Relaxed structures from a DFT study of these cases:
- pentakis(dimethylamido)tantalum adsorbed on a full inhibitor layer of aniline (bound by aniline → C6H6N* + ½ H2; 2.0 per nm²) on bare W(110)
- the reaction [C6H5N]H* + Ta(NMe2)5 → [C6H5N]Ta(NMe2)4* + HNMe2 (Ta(NMe2)5 = pentakis(dimethylamido)tantalum) at a full inhibitor layer of aniline (bound by aniline → C6H6N* + ½ H2; 2.0 per nm²) on bare W(110)
- the reaction Ta(NMe2)5 → Ta(NMe2)4* + NMe2* (Ta(NMe2)5 = pentakis(dimethylamido)tantalum) at a full inhibitor layer of aniline (bound by aniline → C6H6N* + ½ H2; 2.0 per nm²) on bare W(110)
- pentakis(dimethylamido)tantalum adsorbed on a full inhibitor layer of aniline (bound by aniline → C6H6N* + ½ H2; 2.0 per nm²), less one molecule per cell, on bare W(110)
- the reaction Ta(NMe2)5 → Ta(NMe2)4* + NMe2* (Ta(NMe2)5 = pentakis(dimethylamido)tantalum) at a full inhibitor layer of aniline (bound by aniline → C6H6N* + ½ H2; 2.0 per nm²), less one molecule per cell, on bare W(110)

They can include metastable forms and reference structures, such as a clean host or a free molecule. Learned potentials proposed many of the starting structures, and made any amorphous part.

A slab (C28H48N8TaW84), relaxed in r2SCAN+rVV10 with the first 42 atoms held:
169
Lattice="12.9382 0 0 -5.9863 11.47 0 0 0 30" pbc="T T F"
W 3.862 0.273 6
W 11.586 0.819 6
W 6.373 1.365 6
W 1.159 1.912 6
W 8.883 2.458 6
W 3.669 3.004 6
W -1.545 3.55 6
W 6.179 4.096 6
W 0.965 4.643 6
W 8.69 5.189 6
W 3.476 5.735 6
W -1.738 6.281 6
W 5.986 6.827 6
W 0.772 7.374 6
W 8.497 7.92 6
W 3.283 8.466 6
W -1.931 9.012 6
W 5.793 9.558 6
W 0.579 10.104 6
W -4.635 10.651 6
W 3.09 11.197 6
W 0 0 8.235
W 7.724 0.546 8.235
W 2.51 1.092 8.235
W 10.235 1.639 8.235
W 5.021 2.185 8.235
W -0.193 2.731 8.235
W 7.531 3.277 8.235
W 2.317 3.823 8.235
W 10.042 4.37 8.235
W 4.828 4.916 8.235
W -0.386 5.462 8.235
W 7.338 6.008 8.235
W 2.124 6.554 8.235
W -3.09 7.101 8.235
W 4.635 7.647 8.235
W -0.579 8.193 8.235
W 7.145 8.739 8.235
W 1.931 9.285 8.235
W -3.283 9.832 8.235
W 4.441 10.378 8.235
W -0.772 10.924 8.235
W 8.868 2.476 10.438
W -1.715 6.275 10.449
W 3.851 0.261 10.502
W 11.591 0.832 10.476
W 6.377 1.34 10.45
W 1.174 1.907 10.504
W 3.688 3.006 10.508
W -1.562 3.547 10.475
W 6.182 4.081 10.465
W 0.943 4.629 10.452
W 8.691 5.216 10.457
W 3.478 5.722 10.481
W 5.966 6.816 10.485
W 0.776 7.377 10.455
W 8.481 7.949 10.451
W 3.299 8.484 10.468
W -1.951 8.995 10.485
W 5.794 9.583 10.495
W 0.574 10.088 10.469
W -4.637 10.665 10.48
W 3.1 11.209 10.474
W 7.506 3.272 12.529
W 7.693 0.524 12.607
W -0.43 5.452 12.637
W 7.369 5.973 12.649
W 2.145 6.581 12.578
W -3.099 7.008 12.619
W 7.15 8.724 12.597
W 1.986 9.283 12.62
W -0.721 10.867 12.607
W 2.557 1.045 12.712
W 10.159 1.658 12.684
W 5.031 2.143 12.691
W -0.187 2.753 12.748
W 2.234 3.921 12.712
W 10.081 4.376 12.696
W 4.676 7.643 12.659
W -0.499 8.15 12.678
W 4.46 10.378 12.698
W 0.019 0.024 12.755
W 4.964 4.895 12.819
W -3.273 9.863 12.803
N 3.753 1.827 14.411
N 9.95 3.096 14.434
N -0.555 6.876 14.406
C 8.658 7.144 14.538
C 3.773 3.239 14.647
C 2.614 5.421 14.576
C 3.994 6.041 14.585
C -1.832 7.468 14.616
C -4.42 8.629 14.583
C 10.931 2.126 14.719
C 5.472 11.16 14.741
C 10.448 0.753 14.79
C 2.52 3.959 14.824
C -2.962 6.579 14.764
C 0.318 1.408 14.899
C -0.612 2.519 14.9
H 9.075 2.892 14.907
H 7.814 6.547 14.923
H 4.045 7.109 14.873
C -1.972 8.908 14.877
C 12.847 0.036 14.967
C 5.033 3.854 14.988
H 7.54 8.969 14.958
C -3.29 9.454 15
C 5.118 5.259 15.07
H 1.851 5.974 15.135
H 0.147 7.125 15.098
H 5.177 10.176 15.114
H 4.146 1.266 15.162
H 1.327 1.609 15.24
H -2.814 5.601 15.208
H 9.526 0.551 15.331
H 5.859 3.23 15.307
H -1.148 9.44 15.344
H -0.4 3.388 15.517
H 5.971 5.745 15.522
H -5.424 10.81 15.474
H 1.81 3.595 15.562
H 2.397 8.464 15.594
H -3.439 10.336 15.61
H 1.838 10.135 15.683
H 7.555 1.771 15.896
H 0.742 8.811 16.109
H 6.045 0.026 16.228
C 1.783 9.167 16.185
H 4.38 8.568 16.741
H 6.084 9.042 16.862
C 7.778 1.814 16.98
H 8.795 2.178 17.111
C 6.248 0.068 17.313
H 11.618 0.798 17.363
H 7.082 2.55 17.413
C 5.185 8.78 17.442
H 11.007 2.453 17.48
N 7.608 0.508 17.585
H 2.768 7.202 17.636
N 2.202 9.248 17.557
H 5.527 0.778 17.749
H 0.071 10.552 17.736
H 5.425 7.856 17.991
C 11.25 1.55 18.061
H 1.116 7.549 18.166
C 2.147 7.936 18.173
N 4.824 9.854 18.35
H 6.839 10.513 18.493
Ta 3.036 10.827 18.536
H -0.869 1.826 18.744
N 10.104 1.062 18.793
C 6.001 10.199 19.133
H 9.342 3.01 19.159
H 2.49 7.972 19.208
C 9.611 2.087 19.694
H 6.346 9.323 19.702
H 5.785 11.004 19.834
H 0.48 11.309 20.026
H 8.727 1.744 20.234
H 10.381 2.357 20.433
N 2.386 10.493 20.369
C 1.037 10.794 20.808
H 4.17 9.627 21.06
H 0.493 9.877 21.074
C 3.17 9.868 21.415
H 1.051 11.441 21.697
H 2.696 8.937 21.758
H 3.263 10.531 22.287

A slab (C28H48N8TaW84), relaxed in r2SCAN+rVV10 with the first 42 atoms held:
169
Lattice="12.9382 0 0 -5.9863 11.47 0 0 0 30" pbc="T T F"
W 3.862 0.273 6
W 11.586 0.819 6
W 6.373 1.365 6
W 1.159 1.912 6
W 8.883 2.458 6
W 3.669 3.004 6
W -1.545 3.55 6
W 6.179 4.096 6
W 0.965 4.643 6
W 8.69 5.189 6
W 3.476 5.735 6
W -1.738 6.281 6
W 5.986 6.827 6
W 0.772 7.374 6
W 8.497 7.92 6
W 3.283 8.466 6
W -1.931 9.012 6
W 5.793 9.558 6
W 0.579 10.104 6
W -4.635 10.651 6
W 3.09 11.197 6
W 0 0 8.235
W 7.724 0.546 8.235
W 2.51 1.092 8.235
W 10.235 1.639 8.235
W 5.021 2.185 8.235
W -0.193 2.731 8.235
W 7.531 3.277 8.235
W 2.317 3.823 8.235
W 10.042 4.37 8.235
W 4.828 4.916 8.235
W -0.386 5.462 8.235
W 7.338 6.008 8.235
W 2.124 6.554 8.235
W -3.09 7.101 8.235
W 4.635 7.647 8.235
W -0.579 8.193 8.235
W 7.145 8.739 8.235
W 1.931 9.285 8.235
W -3.283 9.832 8.235
W 4.441 10.378 8.235
W -0.772 10.924 8.235
W 6.377 1.34 10.45
W 8.869 2.476 10.439
W -1.715 6.275 10.449
W 3.851 0.261 10.501
W 11.591 0.832 10.476
W 1.174 1.907 10.503
W 3.689 3.007 10.508
W -1.562 3.547 10.474
W 6.181 4.081 10.466
W 0.944 4.629 10.452
W 8.692 5.215 10.456
W 3.478 5.723 10.481
W 5.965 6.815 10.485
W 0.775 7.377 10.456
W 8.481 7.947 10.45
W 3.298 8.484 10.469
W -1.952 8.995 10.487
W 5.794 9.582 10.495
W 0.574 10.088 10.469
W -4.637 10.665 10.479
W 3.1 11.208 10.475
W 7.508 3.27 12.528
W 7.694 0.523 12.61
W -0.431 5.45 12.636
W 7.369 5.97 12.649
W 2.144 6.582 12.579
W -3.099 7.006 12.618
W 7.15 8.723 12.595
W 1.984 9.284 12.621
W -0.721 10.867 12.605
W 2.558 1.046 12.71
W 10.161 1.656 12.685
W 5.033 2.14 12.689
W -0.185 2.753 12.747
W 2.233 3.922 12.713
W 10.081 4.376 12.696
W 4.675 7.641 12.66
W -0.497 8.149 12.681
W 4.459 10.375 12.699
W 0.019 0.023 12.754
W 4.962 4.891 12.821
W -3.271 9.862 12.8
N 3.757 1.833 14.408
N 9.951 3.097 14.433
N -0.558 6.871 14.405
C 8.656 7.141 14.536
C 3.774 3.245 14.645
C 2.607 5.422 14.576
C 3.987 6.044 14.583
C -1.836 7.461 14.619
C -4.42 8.625 14.582
C 10.93 2.126 14.72
C 5.47 11.162 14.738
C 10.447 0.754 14.792
C 2.517 3.959 14.824
C -2.966 6.573 14.764
C 0.319 1.406 14.891
C -0.612 2.518 14.896
H 9.074 2.889 14.901
H 7.809 6.545 14.915
H 4.036 7.113 14.866
C -1.973 8.899 14.883
C 12.846 0.034 14.963
C 5.03 3.862 14.996
H 7.539 8.967 14.953
C -3.29 9.448 15
C 5.111 5.267 15.073
H 1.844 5.971 15.138
H 0.145 7.119 15.095
H 5.173 10.178 15.109
H 4.149 1.271 15.159
H 1.328 1.606 15.231
H -2.822 5.593 15.207
H 9.523 0.549 15.327
H 5.858 3.239 15.315
H -1.147 9.433 15.344
H -0.397 3.386 15.515
H 5.963 5.756 15.524
H -5.427 10.808 15.471
H 1.812 3.593 15.565
H -3.44 10.332 15.608
H 1.767 9.976 15.735
H 7.556 1.762 15.845
H 2.329 8.304 15.753
H 6.05 0.009 16.163
H 0.683 8.681 16.277
C 1.724 9.045 16.302
H 4.318 8.561 16.726
H 6.033 9.002 16.75
C 7.779 1.794 16.929
H 8.793 2.164 17.064
C 6.251 0.051 17.25
H 11.604 0.898 17.343
H 7.08 2.522 17.37
C 5.154 8.792 17.381
N 7.613 0.481 17.522
H 10.938 2.53 17.483
H 5.535 0.766 17.684
N 2.175 9.217 17.659
H 0.065 10.536 17.67
H 2.79 7.192 17.833
H 5.401 7.892 17.966
C 11.219 1.63 18.051
N 4.857 9.919 18.249
C 2.162 7.936 18.345
H 6.887 10.544 18.254
H 1.14 7.526 18.376
Ta 3.053 10.847 18.512
H -0.901 1.93 18.725
N 10.096 1.099 18.791
C 6.08 10.272 18.953
H 9.252 3.016 19.144
H 2.523 8.036 19.369
H 6.442 9.415 19.538
H 5.92 11.11 19.628
C 9.572 2.115 19.689
H 0.412 10.575 19.892
H 8.715 1.739 20.248
H 10.344 2.432 20.406
N 2.457 10.552 20.368
C 1.065 10.46 20.757
H 0.85 9.488 21.222
H 4.394 10.474 21.17
C 3.356 10.401 21.492
H 0.806 11.242 21.485
H 3.217 9.427 21.981
H 3.177 11.18 22.247

A slab (C28H48N8TaW84), relaxed in r2SCAN+rVV10 with the first 42 atoms held:
169
Lattice="12.9382 0 0 -5.9863 11.47 0 0 0 30" pbc="T T F"
W 3.862 0.273 6
W 11.586 0.819 6
W 6.373 1.365 6
W 1.159 1.912 6
W 8.883 2.458 6
W 3.669 3.004 6
W -1.545 3.55 6
W 6.179 4.096 6
W 0.965 4.643 6
W 8.69 5.189 6
W 3.476 5.735 6
W -1.738 6.281 6
W 5.986 6.827 6
W 0.772 7.374 6
W 8.497 7.92 6
W 3.283 8.466 6
W -1.931 9.012 6
W 5.793 9.558 6
W 0.579 10.104 6
W -4.635 10.651 6
W 3.09 11.197 6
W 0 0 8.235
W 7.724 0.546 8.235
W 2.51 1.092 8.235
W 10.235 1.639 8.235
W 5.021 2.185 8.235
W -0.193 2.731 8.235
W 7.531 3.277 8.235
W 2.317 3.823 8.235
W 10.042 4.37 8.235
W 4.828 4.916 8.235
W -0.386 5.462 8.235
W 7.338 6.008 8.235
W 2.124 6.554 8.235
W -3.09 7.101 8.235
W 4.635 7.647 8.235
W -0.579 8.193 8.235
W 7.145 8.739 8.235
W 1.931 9.285 8.235
W -3.283 9.832 8.235
W 4.441 10.378 8.235
W -0.772 10.924 8.235
W 8.864 2.461 10.445
W 6.182 4.083 10.45
W 8.486 7.947 10.449
W 3.849 0.262 10.524
W 11.591 0.834 10.477
W 6.38 1.325 10.454
W 1.167 1.902 10.501
W 3.69 3.003 10.477
W -1.568 3.551 10.475
W 0.942 4.637 10.456
W 8.689 5.215 10.457
W 3.472 5.732 10.46
W -1.716 6.275 10.454
W 5.969 6.819 10.482
W 0.773 7.371 10.454
W 3.295 8.466 10.47
W -1.945 9.015 10.494
W 5.796 9.584 10.483
W 0.576 10.1 10.485
W -4.632 10.674 10.491
W 3.106 11.211 10.472
W 7.472 3.274 12.541
W 5.032 2.192 12.609
W 7.364 5.955 12.634
W -3.102 7.013 12.629
W -0.511 8.16 12.637
W 7.153 8.72 12.584
W 2.006 9.261 12.577
W 7.689 0.54 12.705
W 2.593 1.094 12.746
W 10.144 1.644 12.69
W 2.223 3.866 12.661
W 10.074 4.374 12.686
W 4.835 4.922 12.745
W -0.429 5.472 12.65
W 2.159 6.558 12.67
W 4.712 7.616 12.671
W 4.492 10.35 12.659
W -0.681 10.851 12.749
W 0.023 0.022 12.759
W -0.221 2.736 12.75
W -3.248 9.89 12.814
N 3.9 2.226 14.388
N 9.958 3.128 14.439
N -0.611 7.011 14.417
C 8.61 7.16 14.53
C -4.489 8.642 14.538
N 0.732 11.3 14.547
C 3.641 3.65 14.565
C -1.905 7.561 14.613
H 1.387 9.244 14.643
C 10.935 2.146 14.713
C 4.163 6.068 14.729
C 5.417 11.168 14.715
C 10.418 0.786 14.795
C 0.309 1.366 14.818
C 2.242 3.929 14.821
C 1.814 5.305 14.813
C -3 6.642 14.8
H 7.444 8.987 14.84
C -0.597 2.518 14.889
H 9.078 2.921 14.907
C 4.641 4.68 14.883
C 2.729 6.405 14.866
H 7.762 6.546 14.894
C -2.07 9.003 14.877
C 12.805 -0.001 14.95
C -3.404 9.497 15
H 1.33 1.529 15.149
H 6.21 1.792 15.149
H 4.839 6.828 15.13
H 0.08 7.279 15.115
H 5.102 10.18 15.069
H 4.136 1.722 15.239
H 0.808 5.454 15.186
H -2.827 5.66 15.223
C 1.3 10.16 15.268
H 9.506 0.62 15.365
H 1.693 3.23 15.439
H 5.538 4.448 15.447
H -1.27 9.54 15.379
H 2.472 7.263 15.482
H -5.497 10.773 15.499
C 6.474 0.834 15.591
H -0.366 3.342 15.564
H -3.604 10.395 15.566
H 2.28 10.401 15.699
H 6.28 7.835 16.111
H 0.644 9.842 16.098
H 7.378 0.982 16.204
H 5.675 0.5 16.279
H 4.106 8.85 16.439
H 2.698 0.437 16.96
H 12.056 1.19 17.088
C 6.469 7.893 17.19
H 7.547 8.013 17.324
C 4.305 8.896 17.519
H 10.424 1.646 17.555
H 6.16 6.936 17.635
H -2.925 9.474 17.623
H 1.37 1.316 17.721
N 5.732 8.999 17.776
C 2.141 0.566 17.898
C 11.443 1.506 17.936
H 3.774 9.757 17.93
H 3.894 7.979 17.965
H -1.12 2.475 18.29
N -4.431 10.781 18.338
H 2.844 0.955 18.648
C -3.421 9.752 18.56
Ta 6.631 10.412 18.809
N 11.469 0.508 19
H -3.874 8.848 18.98
H -2.66 10.103 19.27
H 9.518 0.871 19.712
C 10.551 0.828 20.08
H 5.866 7.807 20.295
H 10.787 1.81 20.511
N 6.726 9.687 20.636
H 10.61 0.077 20.867
C 6.338 8.368 21.1
H -5.286 11.453 21.31
H 7.208 7.799 21.458
C 7.357 10.471 21.687
H 5.629 8.44 21.935
H -4.684 9.971 22.075
H 6.668 10.627 22.53

A slab (C28H48N8TaW84), relaxed in r2SCAN+rVV10 with the first 42 atoms held:
169
Lattice="12.9382 0 0 -5.9863 11.47 0 0 0 30" pbc="T T F"
W 3.862 0.273 6
W 11.586 0.819 6
W 6.373 1.365 6
W 1.159 1.912 6
W 8.883 2.458 6
W 3.669 3.004 6
W -1.545 3.55 6
W 6.179 4.096 6
W 0.965 4.643 6
W 8.69 5.189 6
W 3.476 5.735 6
W -1.738 6.281 6
W 5.986 6.827 6
W 0.772 7.374 6
W 8.497 7.92 6
W 3.283 8.466 6
W -1.931 9.012 6
W 5.793 9.558 6
W 0.579 10.104 6
W -4.635 10.651 6
W 3.09 11.197 6
W 0 0 8.235
W 7.724 0.546 8.235
W 2.51 1.092 8.235
W 10.235 1.639 8.235
W 5.021 2.185 8.235
W -0.193 2.731 8.235
W 7.531 3.277 8.235
W 2.317 3.823 8.235
W 10.042 4.37 8.235
W 4.828 4.916 8.235
W -0.386 5.462 8.235
W 7.338 6.008 8.235
W 2.124 6.554 8.235
W -3.09 7.101 8.235
W 4.635 7.647 8.235
W -0.579 8.193 8.235
W 7.145 8.739 8.235
W 1.931 9.285 8.235
W -3.283 9.832 8.235
W 4.441 10.378 8.235
W -0.772 10.924 8.235
W 8.864 2.462 10.445
W 6.182 4.082 10.447
W 8.485 7.948 10.447
W 3.849 0.262 10.527
W 11.591 0.834 10.479
W 6.38 1.325 10.452
W 1.168 1.901 10.502
W 3.689 3.002 10.476
W -1.568 3.55 10.475
W 0.943 4.635 10.454
W 8.688 5.214 10.455
W 3.472 5.732 10.458
W -1.716 6.274 10.451
W 5.969 6.819 10.48
W 0.772 7.371 10.454
W 3.295 8.466 10.47
W -1.946 9.016 10.497
W 5.796 9.585 10.484
W 0.576 10.1 10.485
W -4.63 10.674 10.494
W 3.106 11.211 10.473
W 7.473 3.275 12.54
W 5.034 2.193 12.608
W -0.426 5.47 12.647
W 7.365 5.953 12.631
W -3.101 7.014 12.618
W -0.513 8.158 12.638
W 7.155 8.721 12.586
W 2.005 9.26 12.578
W 7.691 0.539 12.704
W 10.142 1.646 12.694
W -0.219 2.735 12.749
W 2.225 3.865 12.663
W 10.072 4.375 12.687
W 4.835 4.923 12.741
W 2.158 6.558 12.669
W 4.714 7.618 12.666
W 4.492 10.35 12.661
W -0.681 10.85 12.747
W 0.021 0.02 12.762
W 2.595 1.091 12.751
W -3.247 9.89 12.831
N 3.921 2.24 14.39
N 9.958 3.129 14.44
N -0.619 6.993 14.41
C 8.597 7.142 14.502
N 0.741 11.292 14.544
C 3.656 3.664 14.559
C -1.914 7.536 14.609
C 8.434 8.625 14.555
H 1.381 9.23 14.632
C 10.936 2.15 14.716
C 4.16 6.087 14.708
C 5.412 11.169 14.723
C 10.418 0.791 14.802
C 0.305 1.363 14.818
C 2.254 3.932 14.821
C 1.816 5.306 14.814
C -3.012 6.612 14.774
C -0.595 2.518 14.888
H 9.08 2.926 14.914
C 4.65 4.703 14.875
C 2.723 6.412 14.86
H 7.749 6.518 14.857
C -2.084 8.968 14.901
H 7.435 8.964 14.881
C -3.412 9.465 15.027
C 6.814 11.468 14.956
H 1.331 1.526 15.13
H 4.83 6.859 15.098
H 0.071 7.254 15.112
H 5.088 10.181 15.071
H 4.18 1.746 15.239
H 6.227 1.784 15.152
H 0.811 5.445 15.19
H -2.846 5.631 15.205
C 1.305 10.146 15.259
H 9.503 0.628 15.367
H 1.716 3.231 15.444
H -1.278 9.503 15.392
H 5.542 4.482 15.451
H 2.469 7.271 15.477
H -5.499 10.77 15.503
C 6.494 0.826 15.592
H -0.361 3.342 15.561
H -3.608 10.346 15.621
H 2.289 10.376 15.689
H 0.649 9.829 16.089
H 7.403 0.973 16.196
H 6.27 7.851 16.174
H 5.702 0.492 16.286
H 3.121 0.565 16.593
H 8.587 7.353 17.048
H 5.257 8.991 17.064
C 5.985 8.186 17.178
H 1.696 1.373 17.254
H 10.965 1.452 17.285
C 2.609 0.842 17.527
H -0.306 1.795 17.728
H 5.499 7.339 17.681
H -1.96 10.012 17.816
N 7.146 8.637 17.924
C 8.167 7.602 18.028
C 11.692 1.39 18.102
H 3.262 1.535 18.074
H 3.869 10.875 18.259
N -3.676 11.141 18.331
N 11.859 0.014 18.536
H 7.741 6.689 18.466
H -3.954 7.929 18.675
C -2.458 10.431 18.7
Ta 7.484 10.392 18.734
H 11.343 2.022 18.931
C 4.631 10.919 19.049
H -1.754 11.11 19.198
H -2.682 9.616 19.391
H 4.786 9.898 19.414
H 10.219 0.047 19.879
H 6.569 8.198 20.623
N 7.715 9.957 20.655
H 1.974 0.157 21.057
C 7.038 8.871 21.341
C -4.542 10.837 21.591
H 7.749 8.287 21.941
H 6.262 9.243 22.025
H -3.808 10.278 22.187
H -5.245 11.308 22.292

A slab (C28H48N8TaW84, net moment 0.7 μB), relaxed in r2SCAN+rVV10 with the first 42 atoms held:
169
Lattice="12.9382 0 0 -5.9863 11.47 0 0 0 30" pbc="T T F"
W 3.862 0.273 6
W 11.586 0.819 6
W 6.373 1.365 6
W 1.159 1.912 6
W 8.883 2.458 6
W 3.669 3.004 6
W -1.545 3.55 6
W 6.179 4.096 6
W 0.965 4.643 6
W 8.69 5.189 6
W 3.476 5.735 6
W -1.738 6.281 6
W 5.986 6.827 6
W 0.772 7.374 6
W 8.497 7.92 6
W 3.283 8.466 6
W -1.931 9.012 6
W 5.793 9.558 6
W 0.579 10.104 6
W -4.635 10.651 6
W 3.09 11.197 6
W 0 0 8.235
W 7.724 0.546 8.235
W 2.51 1.092 8.235
W 10.235 1.639 8.235
W 5.021 2.185 8.235
W -0.193 2.731 8.235
W 7.531 3.277 8.235
W 2.317 3.823 8.235
W 10.042 4.37 8.235
W 4.828 4.916 8.235
W -0.386 5.462 8.235
W 7.338 6.008 8.235
W 2.124 6.554 8.235
W -3.09 7.101 8.235
W 4.635 7.647 8.235
W -0.579 8.193 8.235
W 7.145 8.739 8.235
W 1.931 9.285 8.235
W -3.283 9.832 8.235
W 4.441 10.378 8.235
W -0.772 10.924 8.235
W 8.864 2.462 10.444
W 6.182 4.082 10.449
W 8.485 7.948 10.449
W 3.849 0.262 10.526
W 11.591 0.833 10.477
W 6.379 1.325 10.454
W 1.168 1.901 10.499
W 3.69 3.002 10.476
W -1.568 3.551 10.474
W 0.942 4.637 10.455
W 8.688 5.215 10.456
W 3.472 5.732 10.459
W -1.715 6.275 10.452
W 5.969 6.819 10.481
W 0.772 7.372 10.454
W 3.295 8.466 10.47
W -1.946 9.016 10.495
W 5.796 9.584 10.483
W 0.575 10.101 10.485
W -4.632 10.674 10.492
W 3.105 11.211 10.472
W 7.471 3.275 12.541
W 5.032 2.191 12.613
W 7.363 5.955 12.633
W -3.102 7.013 12.621
W -0.513 8.16 12.637
W 7.154 8.72 12.587
W 2.004 9.262 12.578
W 7.689 0.54 12.706
W 2.591 1.093 12.747
W 10.143 1.645 12.687
W -0.221 2.737 12.746
W 2.224 3.864 12.66
W 10.073 4.376 12.686
W 4.834 4.921 12.742
W -0.428 5.472 12.65
W 2.158 6.559 12.671
W 4.711 7.617 12.669
W 4.491 10.352 12.661
W 0.02 0.024 12.756
W -3.25 9.889 12.823
W -0.682 10.851 12.751
N 3.906 2.232 14.39
N 9.954 3.124 14.436
N -0.616 7.009 14.416
C 8.603 7.157 14.518
N 0.74 11.293 14.546
C 3.643 3.656 14.564
C -1.911 7.557 14.61
C -4.503 8.639 14.554
H 1.394 9.232 14.631
C 10.933 2.145 14.71
C 4.157 6.076 14.72
C 5.419 11.169 14.722
C 10.419 0.785 14.794
C 0.305 1.371 14.824
C 2.243 3.93 14.82
C 1.811 5.304 14.816
C -3.007 6.635 14.785
C -0.601 2.521 14.884
H 9.076 2.919 14.908
C 4.641 4.69 14.879
C 2.722 6.407 14.862
H 7.759 6.536 14.881
C -2.081 8.994 14.888
H 7.435 8.975 14.882
C 12.803 0.007 14.955
C -3.413 9.488 15.013
H 4.831 6.839 15.119
H 0.072 7.274 15.117
H 5.109 10.185 15.086
H 1.326 1.533 15.153
H 4.129 1.727 15.244
H 6.222 1.782 15.164
H 0.806 5.449 15.193
H -2.837 5.656 15.216
C 1.31 10.148 15.259
H 9.505 0.618 15.36
H 1.698 3.229 15.438
H -1.281 9.531 15.389
H 5.534 4.465 15.451
H 2.466 7.265 15.478
H -5.498 10.782 15.5
C 6.482 0.82 15.599
H -0.373 3.35 15.553
H -3.609 10.377 15.594
H 2.29 10.385 15.691
H 0.655 9.824 16.086
H 7.383 0.958 16.218
H 6.357 7.621 16.213
H 5.678 0.483 16.278
H 4.174 8.722 16.368
H 2.772 0.413 16.952
H 12.1 1.544 17.252
C 6.53 7.81 17.28
H 7.605 7.96 17.407
C 4.358 8.823 17.448
H 10.367 1.757 17.464
H 1.414 1.334 17.612
N 5.776 8.965 17.724
H 6.234 6.901 17.826
H -2.934 9.452 17.754
H 3.805 9.695 17.803
C 2.159 0.575 17.852
H 3.946 7.926 17.932
C 11.315 1.631 18.003
N -4.465 10.819 18.287
H 2.827 0.973 18.63
H 11.491 2.54 18.595
C -3.495 9.79 18.635
N 11.276 0.45 18.85
Ta 6.587 10.451 18.763
H -3.993 8.913 19.063
H 9.192 0.495 19.197
H -2.78 10.157 19.385
C 10.138 0.483 19.756
H 10.161 1.387 20.38
H 6.344 7.912 20.424
H 4.156 11.082 20.412
N 6.662 9.969 20.686
C 6.575 8.624 21.219
H 0.063 0.478 21.297
H 7.517 8.314 21.694
C 6.951 10.944 21.722
H 5.787 8.547 21.981
H -5.036 10.727 22.228
H 6.163 10.954 22.49
